Relaxed surfaces of FeCo2Ge2 (Pmma)

Miller indices refer to the conventional cell with roughly a = 5.0 Å, b = 3.8 Å, c = 6.8 Å. A slab's termination, or an adsorbate's site, needn't be the most stable one. Unless it was free, the lattice is the bulk crystal's, which may come from another functional.

A (001) slab with H added as an adsorbate (Co16Fe8Ge16H, net moment 31.5 μB), relaxed in r2SCAN with the first 20 atoms held:
41
Lattice="3.7879 4.9743 0 -3.7879 4.9743 0 0 0 26.3217" pbc="T T F"
Ge -1.894 6.218 5.804
Ge 1.894 6.218 5.804
Co -1.894 3.731 5.968
Co 1.894 3.731 5.968
Fe 0 2.491 7.095
Fe 0 4.97 7.095
Fe 0 7.465 7.095
Fe 0 9.945 7.095
Co -1.894 6.218 8.269
Co 1.894 6.218 8.269
Ge -1.894 3.731 8.414
Ge 1.894 3.731 8.414
Ge 0 1.244 9.707
Ge 0 6.218 9.707
Co -1.894 2.487 10.494
Co 1.894 2.487 10.494
Co -1.894 4.974 10.494
Co 1.894 4.974 10.494
Ge 0 3.731 11.282
Ge 0 8.705 11.282
Ge -1.894 6.218 12.547
Ge 1.894 6.218 12.497
Co -1.894 3.663 12.758
Co 1.894 3.799 12.757
Fe 0.019 2.482 13.856
Fe -3.768 4.978 13.855
Fe -0.019 4.978 13.855
Fe -0.019 7.456 13.855
Co 1.894 6.214 14.875
Co -1.894 6.216 15.022
Ge 1.894 3.648 15.163
Ge -1.894 3.81 15.163
Ge -0.017 1.242 16.481
Ge 0.017 6.216 16.48
Co -1.894 2.553 17.072
Co 1.894 4.905 17.072
Co -1.894 4.994 17.373
Co -1.894 7.438 17.374
Ge 0 3.729 17.798
Ge 0 8.703 17.798
H -1.893 6.216 18.463

A (001) slab with N added as an adsorbate (Co16Fe8Ge16N, net moment 31.3 μB), relaxed in r2SCAN with the first 20 atoms held:
41
Lattice="3.7879 4.9743 0 -3.7879 4.9743 0 0 0 26.3217" pbc="T T F"
Ge 0 3.731 6.031
Ge 0 8.705 6.031
Co -1.894 2.526 6.66
Co 1.894 2.526 6.66
Co -1.894 4.935 6.66
Co 1.894 4.935 6.66
Ge 0 1.244 7.225
Ge 0 6.218 7.225
Ge -1.894 3.731 8.674
Ge 1.894 3.731 8.674
Co -1.894 6.218 8.855
Co 1.894 6.218 8.855
Fe 0 0 9.968
Fe 0 2.487 9.968
Fe 0 4.974 9.968
Fe 0 7.461 9.968
Co -1.894 3.731 11.077
Co 1.894 3.731 11.077
Ge -1.894 6.218 11.282
Ge 1.894 6.218 11.282
Ge 0 3.731 12.539
Ge 0 8.705 12.565
Co -1.88 2.493 13.316
Co 1.88 2.493 13.316
Co -1.881 4.968 13.316
Co 1.881 4.968 13.316
Ge 0 1.226 14.117
Ge 0 6.235 14.117
Ge -1.797 3.73 15.41
Ge 1.797 3.73 15.41
Co -1.893 6.218 15.54
Co 1.893 6.218 15.54
Fe 0 0.052 16.663
Fe 0 7.418 16.673
Fe 0 2.535 16.82
Fe 0 4.932 16.821
Co -1.925 3.735 17.921
Co 1.925 3.735 17.921
Ge -1.895 6.222 17.991
Ge 1.895 6.222 17.991
N 0 8.711 18.035
